Relaxed structures from a DFT study of Re on Cu's site at the 1/2⟨110⟩ 60° dislocation in Cu (Fm-3m)

They can include metastable forms and reference structures, such as a clean host or a free molecule. Learned potentials proposed many of the starting structures, and made any amorphous part.

The defect in the dipole's cell (Cu629Re), relaxed in PBEsol with the first 423 atoms held:
630
Lattice="38.3183 0 -0.6299 1.134 24.7042 0.6525 0 0 7.559" pbc="T T T"
Cu 37.302 9.267 -0.253
Cu 19.851 2.97 -0.183
Cu 34.447 11.239 -0.177
Cu 31.819 0.883 -0.057
Cu 24.316 2.868 -0.147
Cu 28.772 2.868 -0.083
Cu 25.798 4.902 -0.086
Cu 21.376 4.965 -0.121
Cu 16.905 5.121 -0.135
Cu 22.924 6.986 -0.073
Cu 27.272 6.958 -0.053
Cu 31.613 7.018 -0.056
Cu 18.603 7.118 -0.092
Cu 35.933 7.139 -0.117
Cu 33.022 9.123 -0.106
Cu 36.321 1.027 0.007
Cu 33.232 2.956 -0.027
Cu 37.722 3.107 0.033
Cu 30.205 4.933 -0.049
Cu 34.618 5.036 -0.019
Cu 1.882 7.311 0.271
Cu 34.638 21.572 0.59
Cu 36.044 23.65 0.636
Cu 2.519 1.179 0.718
Cu 0.779 5.183 0.729
Cu 37.773 19.651 0.664
Cu 39.147 21.733 0.676
Cu 3.948 3.23 0.837
Cu 36.519 17.538 0.844
Cu 7.054 1.239 0.867
Cu 38.01 13.446 0.908
Cu 16.083 1.089 0.986
Cu 11.574 1.232 0.953
Cu 8.514 3.272 1.002
Cu 5.376 5.264 1.049
Cu 36.582 11.314 0.997
Cu 35.155 15.408 1.004
Cu 22.087 2.905 1.091
Cu 26.544 2.857 1.143
Cu 17.604 3.058 1.067
Cu 13.071 3.241 1.051
Cu 19.151 5.034 1.129
Cu 14.624 5.216 1.125
Cu 9.965 5.306 1.124
Cu 38.073 7.225 1.056
Cu 35.164 9.186 1.094
Cu 33.741 13.292 1.095
Cu 29.57 0.842 1.157
Cu 34.068 0.947 1.237
Cu 31.001 2.902 1.207
Cu 23.59 4.921 1.154
Cu 28.002 4.907 1.194
Cu 32.408 4.977 1.225
Cu 20.756 7.04 1.176
Cu 25.098 6.959 1.198
Cu 29.444 6.98 1.209
Cu 33.777 7.071 1.185
Cu 16.478 7.215 1.163
Cu 8.213 7.37 1.197
Cu 12.332 7.409 1.169
Cu 30.876 9.075 1.191
Cu 13.807 9.441 1.219
Cu 9.595 9.493 1.25
Cu 32.311 11.181 1.15
Cu 35.471 3.026 1.258
Cu 36.843 5.107 1.274
Cu 5.38 9.435 1.33
Cu 6.79 11.538 1.327
Cu 15.279 11.455 1.26
Cu 11.032 11.574 1.276
Cu 8.23 13.638 1.325
Cu 12.496 13.624 1.302
Cu 9.696 15.72 1.333
Cu 13.987 15.659 1.337
Cu 6.839 17.767 1.347
Cu 3.883 19.775 1.335
Cu 2.234 23.81 1.326
Cu 4.005 7.338 1.35
Cu 2.533 11.462 1.442
Cu 3.964 13.57 1.393
Cu 1.111 15.571 1.445
Cu 5.401 15.675 1.358
Cu 2.503 17.683 1.365
Cu 11.186 17.778 1.36
Cu 8.288 19.837 1.367
Cu 12.703 19.811 1.406
Cu 5.296 21.849 1.355
Cu 9.753 21.882 1.421
Cu 6.732 23.905 1.412
Cu 1.119 9.351 1.524
Cu 14.21 21.822 1.469
Cu 15.713 23.815 1.548
Cu 11.227 23.913 1.505
Cu 0.26 1.11 1.93
Cu 35.528 19.575 1.856
Cu 36.899 21.653 1.904
Cu 33.785 23.576 1.852
Cu 38.3 23.733 1.927
Cu 1.669 3.186 1.986
Cu 38.663 17.619 2.031
Cu 4.785 1.219 2.052
Cu 9.318 1.248 2.18
Cu 13.827 1.177 2.232
Cu 6.231 3.251 2.2
Cu 3.078 5.236 2.17
Cu 38.716 11.397 2.162
Cu 37.29 15.494 2.156
Cu 34.39 17.446 2.242
Cu 19.851 2.97 2.336
Cu 15.343 3.156 2.32
Cu 10.794 3.279 2.294
Cu 37.302 9.267 2.267
Cu 34.447 11.239 2.343
Cu 35.876 13.363 2.262
Cu 24.316 2.868 2.373
Cu 28.772 2.868 2.437
Cu 25.798 4.902 2.434
Cu 21.376 4.965 2.399
Cu 16.905 5.121 2.384
Cu 7.662 5.286 2.365
Cu 12.299 5.29 2.387
Cu 22.924 6.986 2.447
Cu 18.603 7.118 2.427
Cu 35.933 7.139 2.403
Cu 14.389 7.326 2.424
Cu 10.282 7.41 2.438
Cu 33.022 9.123 2.414
Cu 31.819 0.883 2.463
Cu 36.321 1.027 2.526
Cu 33.232 2.956 2.492
Cu 30.205 4.933 2.47
Cu 34.618 5.036 2.501
Cu 27.272 6.958 2.466
Cu 31.613 7.018 2.463
Cu 6.117 7.343 2.503
Cu 15.915 9.339 2.473
Cu 7.49 9.461 2.54
Cu 11.7 9.499 2.49
Cu 13.156 11.537 2.525
Cu 37.722 3.107 2.552
Cu 4.665 11.505 2.634
Cu 8.911 11.566 2.556
Cu 6.098 13.609 2.611
Cu 10.362 13.648 2.569
Cu 7.548 15.706 2.6
Cu 11.843 15.705 2.593
Cu 4.669 17.732 2.61
Cu 13.359 17.744 2.632
Cu 9.011 17.784 2.611
Cu 1.675 19.72 2.579
Cu 6.086 19.815 2.609
Cu 10.493 19.836 2.647
Cu 3.066 21.799 2.589
Cu 7.524 21.876 2.647
Cu 4.482 23.87 2.623
Cu 3.256 9.406 2.669
Cu 1.828 13.517 2.715
Cu 3.254 15.63 2.651
Cu 11.98 21.866 2.709
Cu 8.982 23.918 2.724
Cu 1.882 7.311 2.79
Cu 13.468 23.881 2.791
Cu 34.638 21.572 3.11
Cu 2.519 1.179 3.238
Cu 0.779 5.183 3.249
Cu 37.773 19.651 3.183
Cu 39.147 21.733 3.195
Cu 36.044 23.65 3.156
Cu 7.054 1.239 3.387
Cu 3.948 3.23 3.357
Cu 38.01 13.446 3.427
Cu 36.519 17.538 3.364
Cu 16.083 1.089 3.505
Cu 11.574 1.232 3.472
Cu 8.514 3.272 3.521
Cu 36.582 11.314 3.517
Cu 35.155 15.408 3.524
Cu 22.087 2.905 3.61
Cu 17.604 3.058 3.587
Cu 13.071 3.241 3.571
Cu 19.151 5.034 3.649
Cu 14.624 5.216 3.644
Cu 5.376 5.264 3.569
Cu 9.965 5.306 3.644
Cu 38.073 7.225 3.576
Cu 35.164 9.186 3.614
Cu 33.741 13.292 3.615
Cu 29.57 0.842 3.676
Cu 26.544 2.857 3.662
Cu 31.001 2.902 3.727
Cu 23.59 4.921 3.674
Cu 28.002 4.907 3.713
Cu 32.408 4.977 3.744
Cu 20.756 7.04 3.696
Cu 25.098 6.959 3.718
Cu 29.444 6.98 3.729
Cu 33.777 7.071 3.705
Cu 16.478 7.215 3.683
Cu 8.213 7.37 3.717
Cu 12.332 7.409 3.689
Cu 30.876 9.075 3.711
Cu 13.807 9.441 3.739
Cu 32.311 11.181 3.669
Cu 34.068 0.947 3.757
Cu 35.471 3.026 3.777
Cu 36.843 5.107 3.793
Cu 5.38 9.435 3.849
Cu 9.595 9.493 3.769
Cu 6.79 11.538 3.847
Cu 15.279 11.455 3.779
Cu 11.032 11.574 3.796
Cu 8.23 13.638 3.844
Cu 12.496 13.624 3.822
Cu 2.234 23.81 3.846
Cu 4.005 7.338 3.87
Cu 3.964 13.57 3.913
Cu 5.401 15.675 3.878
Cu 9.696 15.72 3.853
Cu 13.987 15.659 3.857
Cu 2.503 17.683 3.885
Cu 6.839 17.767 3.866
Cu 11.186 17.778 3.88
Cu 3.883 19.775 3.854
Cu 8.288 19.837 3.887
Cu 12.703 19.811 3.925
Cu 5.296 21.849 3.875
Cu 9.753 21.882 3.941
Cu 6.732 23.905 3.932
Cu 1.119 9.351 4.043
Cu 2.533 11.462 3.961
Cu 1.111 15.571 3.965
Cu 14.21 21.822 3.989
Cu 11.227 23.913 4.024
Cu 15.713 23.815 4.068
Cu 0.26 1.11 4.449
Cu 35.528 19.575 4.376
Cu 36.899 21.653 4.424
Cu 33.785 23.576 4.372
Cu 38.3 23.733 4.447
Cu 1.669 3.186 4.505
Cu 38.663 17.619 4.55
Cu 4.785 1.219 4.571
Cu 9.318 1.248 4.7
Cu 6.231 3.251 4.719
Cu 3.078 5.236 4.69
Cu 38.716 11.397 4.681
Cu 37.29 15.494 4.676
Cu 13.827 1.177 4.751
Cu 15.343 3.156 4.84
Cu 10.794 3.279 4.814
Cu 37.302 9.267 4.786
Cu 35.876 13.363 4.781
Cu 34.39 17.446 4.762
Cu 24.316 2.868 4.892
Cu 19.851 2.97 4.856
Cu 21.376 4.965 4.919
Cu 16.905 5.121 4.904
Cu 7.662 5.286 4.885
Cu 12.299 5.29 4.907
Cu 18.603 7.118 4.947
Cu 35.933 7.139 4.922
Cu 14.389 7.326 4.943
Cu 33.022 9.123 4.934
Cu 34.447 11.239 4.862
Cu 31.819 0.883 4.982
Cu 36.321 1.027 5.046
Cu 28.772 2.868 4.956
Cu 33.232 2.956 5.012
Cu 25.798 4.902 4.953
Cu 30.205 4.933 4.99
Cu 34.618 5.036 5.02
Cu 22.924 6.986 4.966
Cu 27.272 6.958 4.986
Cu 31.613 7.018 4.983
Cu 6.117 7.343 5.022
Cu 10.282 7.41 4.958
Cu 15.915 9.339 4.992
Cu 11.7 9.499 5.01
Cu 13.156 11.537 5.045
Cu 37.722 3.107 5.072
Cu 7.49 9.461 5.06
Cu 8.911 11.566 5.076
Cu 6.098 13.609 5.131
Cu 10.362 13.648 5.089
Cu 7.548 15.706 5.12
Cu 11.843 15.705 5.113
Cu 4.669 17.732 5.129
Cu 9.011 17.784 5.13
Cu 1.675 19.72 5.099
Cu 6.086 19.815 5.129
Cu 3.066 21.799 5.109
Cu 4.482 23.87 5.142
Cu 3.256 9.406 5.188
Cu 4.665 11.505 5.153
Cu 1.828 13.517 5.234
Cu 3.254 15.63 5.17
Cu 13.359 17.744 5.151
Cu 10.493 19.836 5.167
Cu 7.524 21.876 5.167
Cu 11.98 21.866 5.229
Cu 8.982 23.918 5.244
Cu 1.882 7.311 5.31
Cu 13.468 23.881 5.311
Cu 34.638 21.571 5.63
Cu 37.773 19.651 5.703
Cu 39.147 21.733 5.715
Cu 36.044 23.65 5.675
Cu 2.519 1.179 5.758
Cu 0.779 5.183 5.768
Cu 7.054 1.239 5.907
Cu 3.948 3.23 5.877
Cu 38.01 13.446 5.947
Cu 36.519 17.538 5.883
Cu 16.083 1.089 6.025
Cu 11.574 1.232 5.992
Cu 8.514 3.272 6.041
Cu 36.582 11.314 6.036
Cu 35.155 15.408 6.043
Cu 22.087 2.905 6.13
Cu 17.604 3.058 6.107
Cu 13.071 3.241 6.09
Cu 5.376 5.264 6.088
Cu 38.073 7.225 6.096
Cu 35.164 9.186 6.133
Cu 33.741 13.292 6.134
Cu 29.57 0.842 6.196
Cu 26.544 2.857 6.182
Cu 31.001 2.902 6.247
Cu 23.59 4.921 6.194
Cu 28.002 4.907 6.233
Cu 19.151 5.034 6.168
Cu 14.624 5.216 6.164
Cu 9.965 5.306 6.164
Cu 20.756 7.04 6.215
Cu 25.098 6.959 6.237
Cu 29.444 6.98 6.249
Cu 33.777 7.071 6.224
Cu 16.478 7.215 6.202
Cu 8.213 7.37 6.236
Cu 12.332 7.409 6.209
Cu 30.876 9.075 6.231
Cu 32.311 11.181 6.189
Cu 34.068 0.947 6.277
Cu 35.471 3.026 6.297
Cu 32.408 4.977 6.264
Cu 36.843 5.107 6.313
Cu 13.807 9.441 6.258
Cu 9.595 9.493 6.289
Cu 15.279 11.455 6.299
Cu 11.032 11.574 6.316
Cu 12.496 13.624 6.342
Cu 4.005 7.338 6.389
Cu 5.38 9.435 6.369
Cu 6.79 11.538 6.367
Cu 3.964 13.57 6.433
Cu 8.23 13.638 6.364
Cu 5.401 15.675 6.397
Cu 9.696 15.72 6.373
Cu 13.987 15.659 6.377
Cu 2.503 17.683 6.404
Cu 6.839 17.767 6.386
Cu 11.186 17.778 6.4
Cu 3.883 19.775 6.374
Cu 8.288 19.837 6.406
Cu 12.703 19.811 6.445
Cu 5.296 21.849 6.395
Cu 2.234 23.81 6.365
Cu 2.533 11.462 6.481
Cu 1.111 15.571 6.484
Cu 14.21 21.822 6.509
Cu 9.753 21.882 6.461
Cu 6.732 23.905 6.452
Cu 11.227 23.913 6.544
Cu 1.119 9.351 6.563
Cu 15.713 23.815 6.588
Cu 35.528 19.575 6.895
Cu 36.899 21.653 6.944
Cu 33.785 23.576 6.892
Cu 0.26 1.11 6.969
Cu 1.669 3.186 7.025
Cu 38.3 23.733 6.966
Cu 4.785 1.219 7.091
Cu 38.663 17.619 7.07
Cu 9.318 1.248 7.22
Cu 6.231 3.251 7.239
Cu 3.078 5.236 7.209
Cu 38.716 11.397 7.201
Cu 37.29 15.494 7.196
Cu 13.827 1.177 7.271
Cu 10.794 3.279 7.334
Cu 35.876 13.363 7.301
Cu 34.39 17.446 7.281
Cu 15.343 3.156 7.359
Cu 7.662 5.286 7.405
Cu 12.299 5.29 7.426
Cu 6.117 7.343 7.542
Cu 14.389 7.326 7.463
Cu 10.282 7.41 7.478
Cu 15.915 9.339 7.512
Cu 11.7 9.499 7.53
Cu 7.49 9.461 7.58
Cu 13.156 11.537 7.565
Cu 8.911 11.566 7.595
Cu 10.362 13.648 7.61
Cu 7.548 15.706 7.64
Cu 11.843 15.705 7.633
Cu 4.669 17.732 7.649
Cu 1.675 19.72 7.619
Cu 6.086 19.815 7.648
Cu 3.066 21.799 7.628
Cu 3.256 9.406 7.708
Cu 4.665 11.505 7.673
Cu 6.098 13.609 7.651
Cu 3.254 15.63 7.69
Cu 13.359 17.744 7.671
Cu 9.011 17.784 7.651
Cu 10.493 19.836 7.686
Cu 7.524 21.876 7.688
Cu 11.98 21.866 7.75
Cu 4.482 23.87 7.662
Cu 1.828 13.517 7.754
Cu 8.982 23.918 7.763
Cu 13.468 23.881 7.83
Cu 18.336 0.992 -0.264
Cu 27.322 0.824 -0.156
Cu 22.831 0.855 -0.23
Cu 30.177 11.138 -0.063
Cu 31.609 13.243 -0.091
Cu 24.433 9.027 -0.035
Cu 28.73 9.037 -0.047
Cu 20.152 9.136 -0.045
Cu 25.911 11.087 -0.015
Cu 21.646 11.159 -0.004
Cu 23.116 13.184 0.031
Cu 27.362 13.172 -0.005
Cu 28.784 15.281 0.007
Cu 30.163 17.399 0.033
Cu 24.576 15.218 0.073
Cu 20.343 15.364 0.082
Cu 26.039 17.309 0.146
Cu 21.815 17.382 0.152
Cu 24.013 19.508 0.194
Cu 28.644 19.455 0.195
Cu 25.523 21.479 0.271
Cu 22.472 23.556 0.324
Cu 33.237 19.516 0.43
Cu 30.076 21.492 0.374
Cu 26.993 23.497 0.386
Cu 31.522 23.529 0.523
Cu 20.584 0.915 1.005
Cu 25.077 0.826 1.059
Cu 26.582 9.018 1.221
Cu 22.288 9.067 1.22
Cu 18.028 9.23 1.212
Cu 28.044 11.103 1.226
Cu 29.485 13.204 1.22
Cu 30.897 15.308 1.211
Cu 32.275 17.404 1.164
Cu 23.778 11.106 1.255
Cu 19.521 11.247 1.256
Cu 25.243 13.151 1.284
Cu 20.996 13.265 1.295
Cu 16.751 13.467 1.299
Cu 26.686 15.233 1.308
Cu 22.463 15.287 1.338
Cu 18.237 15.48 1.344
Cu 23.929 17.352 1.394
Cu 28.092 17.37 1.363
Cu 19.757 17.495 1.406
Cu 15.515 17.684 1.38
Cu 26.353 19.44 1.432
Cu 21.688 19.512 1.432
Cu 17.151 19.687 1.429
Cu 30.936 19.483 1.526
Cu 23.228 21.516 1.513
Cu 18.698 21.659 1.489
Cu 27.795 21.471 1.562
Cu 24.732 23.513 1.609
Cu 20.217 23.631 1.571
Cu 32.362 21.518 1.747
Cu 29.252 23.504 1.704
Cu 22.832 0.853 2.29
Cu 18.336 0.994 2.256
Cu 27.322 0.825 2.364
Cu 31.611 13.242 2.429
Cu 33.022 15.344 2.382
Cu 24.433 9.027 2.483
Cu 28.729 9.038 2.473
Cu 20.152 9.136 2.474
Cu 25.914 11.079 2.506
Cu 30.178 11.136 2.456
Cu 21.647 11.163 2.515
Cu 17.398 11.349 2.516
Cu 23.119 13.199 2.549
Cu 27.365 13.169 2.516
Cu 28.789 15.277 2.526
Cu 18.872 13.36 2.558
Cu 14.626 13.561 2.56
Cu 24.573 15.248 2.583
Cu 20.35 15.373 2.6
Cu 16.118 15.581 2.601
Cu 25.996 17.331 2.632
Cu 21.858 17.391 2.65
Cu 30.185 17.398 2.553
Cu 17.642 17.599 2.65
Cu 24.024 19.471 2.686
Cu 28.649 19.459 2.715
Cu 19.405 19.598 2.69
Cu 14.918 19.761 2.679
Cu 16.448 21.751 2.742
Cu 25.515 21.469 2.788
Cu 20.962 21.567 2.756
Cu 22.466 23.573 2.841
Cu 17.963 23.726 2.821
Cu 33.24 19.516 2.95
Cu 30.079 21.494 2.893
Cu 26.99 23.497 2.906
Cu 31.522 23.529 3.043
Cu 20.584 0.913 3.53
Cu 25.077 0.826 3.58
Cu 26.583 9.016 3.744
Cu 22.288 9.068 3.739
Cu 18.028 9.231 3.731
Cu 28.045 11.104 3.747
Cu 29.485 13.204 3.741
Cu 30.896 15.309 3.731
Cu 32.277 17.405 3.692
Cu 23.778 11.107 3.772
Cu 19.521 11.247 3.775
Cu 25.242 13.161 3.794
Cu 20.996 13.265 3.814
Cu 16.751 13.467 3.819
Cu 26.684 15.239 3.817
Cu 22.461 15.285 3.852
Cu 18.236 15.479 3.862
Cu 23.927 17.35 3.895
Cu 28.089 17.369 3.853
Cu 19.757 17.492 3.9
Cu 15.515 17.684 3.906
Cu 26.356 19.441 3.949
Cu 21.692 19.512 3.944
Cu 17.15 19.687 3.947
Cu 30.935 19.483 4.044
Cu 23.225 21.528 4.01
Cu 18.699 21.658 4.01
Cu 27.798 21.472 4.083
Cu 24.731 23.512 4.129
Cu 20.217 23.63 4.091
Cu 29.254 23.505 4.224
Cu 32.361 21.517 4.266
Cu 22.831 0.854 4.808
Cu 18.336 0.993 4.775
Cu 27.323 0.824 4.884
Cu 31.609 13.243 4.949
Cu 33.02 15.343 4.902
Cu 24.433 9.027 5.002
Cu 28.73 9.038 4.992
Cu 20.152 9.136 4.994
Cu 25.911 11.089 5.023
Cu 30.177 11.137 4.977
Cu 21.646 11.159 5.034
Cu 17.398 11.348 5.036
Cu 27.362 13.173 5.036
Cu 28.784 15.282 5.046
Cu 23.116 13.186 5.068
Cu 18.871 13.356 5.077
Cu 14.626 13.56 5.08
Cu 24.573 15.231 5.098
Cu 20.341 15.362 5.118
Cu 16.116 15.581 5.121
Cu 26.035 17.317 5.118
Cu 21.814 17.38 5.149
Cu 30.162 17.401 5.074
Cu 17.661 17.599 5.169
Cu 24.016 19.519 5.171
Cu 28.641 19.457 5.235
Cu 19.409 19.593 5.21
Cu 14.92 19.762 5.2
Cu 25.527 21.48 5.305
Cu 20.963 21.561 5.28
Cu 16.45 21.75 5.262
Cu 17.964 23.724 5.34
Cu 30.076 21.492 5.413
Cu 26.995 23.497 5.427
Cu 22.47 23.558 5.363
Cu 33.238 19.515 5.47
Cu 31.522 23.528 5.563
Cu 20.585 0.909 6.048
Cu 25.076 0.826 6.1
Cu 32.269 17.404 6.207
Cu 26.581 9.021 6.261
Cu 22.288 9.067 6.258
Cu 18.026 9.226 6.251
Cu 23.778 11.102 6.292
Cu 28.045 11.102 6.267
Cu 19.516 11.239 6.295
Cu 25.241 13.156 6.316
Cu 29.483 13.207 6.26
Cu 20.99 13.254 6.334
Cu 16.751 13.467 6.339
Cu 26.679 15.242 6.341
Cu 30.896 15.309 6.25
Cu 22.454 15.273 6.374
Cu 18.234 15.479 6.382
Re 23.937 17.374 6.425
Cu 28.072 17.374 6.388
Cu 19.764 17.492 6.432
Cu 15.521 17.684 6.422
Cu 26.303 19.412 6.471
Cu 21.732 19.492 6.466
Cu 17.151 19.686 6.467
Cu 23.238 21.516 6.542
Cu 18.702 21.656 6.528
Cu 30.933 19.482 6.565
Cu 27.784 21.457 6.602
Cu 24.733 23.515 6.649
Cu 20.216 23.632 6.61
Cu 29.252 23.5 6.743
Cu 32.36 21.517 6.786
Cu 33.021 15.343 7.421
Cu 17.398 11.349 7.556
Cu 18.871 13.359 7.597
Cu 14.626 13.56 7.599
Cu 16.117 15.581 7.641
Cu 17.661 17.599 7.69
Cu 19.409 19.594 7.728
Cu 14.92 19.762 7.72
Cu 20.963 21.563 7.79
Cu 16.45 21.75 7.781
Cu 17.964 23.724 7.859
